Relaxed structures: Fm-3m Ag(111) on P63/mmc MoS2(0001)

9 cells of Ag(111) on 7 of MoS2(0001), with [1-10] along [5-4-10]; the film is strained by −3.0% and −3.0% in the plane and +2.5% along its normal. The learned potential PET-MAD placed the film on the substrate, for up to three pairs of terminations. DFT then relaxed up to 6 Å on each side of the interface, with the rest of the substrate held and the rest of the film rigid, and the same atoms of each slab alone.

The interface (Ag45Mo28S56), relaxed in r2SCAN+rVV10:
129
Lattice="-1.5874 8.2483 0 -6.3495 -5.4989 0 0 0 48" pbc="T T F"
S -6.351 -1.832 7.052
S -3.176 -1.832 7.052
S -4.763 0.918 7.052
S -1.589 0.918 7.052
S -6.351 3.667 7.052
S -3.176 3.667 7.052
S -1.589 6.417 7.052
Mo -6.352 -3.666 8.607
Mo -4.764 -0.916 8.607
Mo -1.59 -0.916 8.607
Mo -6.352 1.833 8.607
Mo -3.177 1.833 8.607
Mo -4.764 4.583 8.607
Mo -1.59 4.583 8.607
S -6.352 -1.831 10.163
S -3.177 -1.831 10.163
S -4.764 0.918 10.163
S -1.589 0.918 10.163
S -6.352 3.668 10.163
S -3.177 3.668 10.163
S -1.589 6.417 10.163
S -6.349 -3.666 13.213
S -4.762 -0.916 13.213
S -1.587 -0.916 13.213
S -6.349 1.833 13.213
S -3.175 1.833 13.213
S -4.762 4.582 13.213
S -1.587 4.582 13.213
Mo -6.349 -1.833 14.768
Mo -3.175 -1.833 14.768
Mo -4.762 0.916 14.768
Mo -1.587 0.916 14.768
Mo -6.349 3.666 14.768
Mo -3.175 3.666 14.768
Mo -1.587 6.415 14.768
S -6.349 -3.666 16.324
S -4.762 -0.916 16.324
S -1.587 -0.916 16.324
S -6.349 1.833 16.324
S -3.175 1.833 16.324
S -4.762 4.582 16.324
S -1.587 4.582 16.324
S -6.349 -1.833 19.414
S -3.175 -1.833 19.414
S -4.762 0.916 19.414
S -1.587 0.916 19.414
S -6.349 3.666 19.414
S -3.175 3.666 19.414
S -1.587 6.415 19.414
Mo -6.349 -3.666 20.97
Mo -4.762 -0.916 20.97
Mo -1.587 -0.916 20.97
Mo -6.349 1.833 20.97
Mo -3.175 1.833 20.97
Mo -4.762 4.582 20.97
Mo -1.587 4.582 20.97
S -6.349 -1.833 22.525
S -3.175 -1.833 22.525
S -4.762 0.916 22.525
S -1.587 0.916 22.525
S -6.349 3.666 22.525
S -3.175 3.666 22.525
S -1.587 6.415 22.525
S -6.346 -3.671 25.545
S -4.759 -0.916 25.545
S -1.582 -0.92 25.545
S -3.174 1.832 25.544
S -4.76 4.58 25.544
S -1.58 4.583 25.545
S -6.347 1.831 25.552
Mo -6.346 -1.841 27.099
Mo -3.172 -1.836 27.097
Mo -4.756 0.914 27.103
Mo -1.589 0.915 27.098
Mo -6.348 3.666 27.103
Mo -3.167 3.665 27.097
Mo -1.586 6.409 27.105
S -6.354 -3.674 28.665
S -4.76 -0.926 28.667
S -1.597 -0.912 28.668
S -6.346 1.834 28.669
S -3.171 1.842 28.664
S -4.749 4.588 28.666
S -1.577 4.574 28.667
Ag -2.607 -0.434 31.34
Ag -0.49 1.428 31.323
Ag -3.157 2.297 31.317
Ag -1.064 4.168 31.324
Ag -3.7 5.062 31.348
Ag -4.74 -2.247 31.354
Ag -5.279 0.475 31.365
Ag -5.795 3.229 31.37
Ag -1.569 6.917 31.37
Ag -6.332 -2.555 33.735
Ag -2.091 1.107 33.728
Ag -4.738 2.02 33.748
Ag -2.627 3.847 33.732
Ag -4.208 -0.725 33.751
Ag -6.862 0.186 33.751
Ag -7.392 2.943 33.753
Ag -5.274 4.771 33.756
Ag -3.158 6.599 33.752
Ag -5.28 -3.824 36.143
Ag -3.163 -1.991 36.143
Ag -5.809 -1.075 36.143
Ag -1.047 -0.158 36.143
Ag -3.693 0.758 36.143
Ag -6.338 1.675 36.143
Ag -1.576 2.591 36.143
Ag -4.222 3.508 36.143
Ag -2.105 5.341 36.143
Ag -4.75 -2.301 38.551
Ag -2.634 -0.468 38.551
Ag -5.279 0.448 38.551
Ag -0.517 1.365 38.551
Ag -3.163 2.281 38.551
Ag -5.808 3.197 38.551
Ag -1.046 4.114 38.551
Ag -3.692 5.03 38.551
Ag -1.575 6.863 38.551
Ag -6.338 -2.604 40.974
Ag -4.221 -0.771 40.974
Ag -6.867 0.146 40.974
Ag -2.104 1.062 40.974
Ag -4.75 1.979 40.974
Ag -7.396 2.895 40.974
Ag -2.634 3.812 40.974
Ag -5.279 4.728 40.974
Ag -3.163 6.561 40.974

The strained slab of Fm-3m Ag(111) alone (Ag45), relaxed in r2SCAN+rVV10:
45
Lattice="-1.5874 8.2483 0 -6.3495 -5.4989 0 0 0 23.04" pbc="T T F"
Ag -4.745 -2.265 6.687
Ag -2.628 -0.432 6.687
Ag -5.274 0.485 6.687
Ag -0.512 1.401 6.687
Ag -3.157 2.317 6.687
Ag -5.803 3.234 6.687
Ag -1.041 4.151 6.687
Ag -3.687 5.067 6.687
Ag -1.57 6.9 6.687
Ag -6.331 -2.57 9.118
Ag -4.214 -0.737 9.118
Ag -6.86 0.18 9.118
Ag -2.098 1.096 9.118
Ag -4.743 2.013 9.118
Ag -7.389 2.929 9.118
Ag -2.627 3.846 9.118
Ag -5.273 4.762 9.118
Ag -3.156 6.595 9.118
Ag -5.273 -3.792 11.521
Ag -3.157 -1.959 11.521
Ag -5.803 -1.043 11.521
Ag -1.04 -0.126 11.521
Ag -3.686 0.79 11.521
Ag -6.332 1.707 11.521
Ag -1.569 2.623 11.521
Ag -4.215 3.54 11.521
Ag -2.099 5.373 11.521
Ag -4.743 -2.269 13.929
Ag -2.627 -0.436 13.929
Ag -5.272 0.48 13.929
Ag -0.51 1.397 13.929
Ag -3.156 2.313 13.929
Ag -5.802 3.229 13.929
Ag -1.039 4.146 13.929
Ag -3.685 5.062 13.929
Ag -1.569 6.895 13.929
Ag -6.331 -2.572 16.353
Ag -4.214 -0.739 16.353
Ag -6.86 0.178 16.353
Ag -2.098 1.094 16.353
Ag -4.743 2.011 16.353
Ag -7.389 2.927 16.353
Ag -2.627 3.844 16.353
Ag -5.272 4.76 16.353
Ag -3.156 6.593 16.353
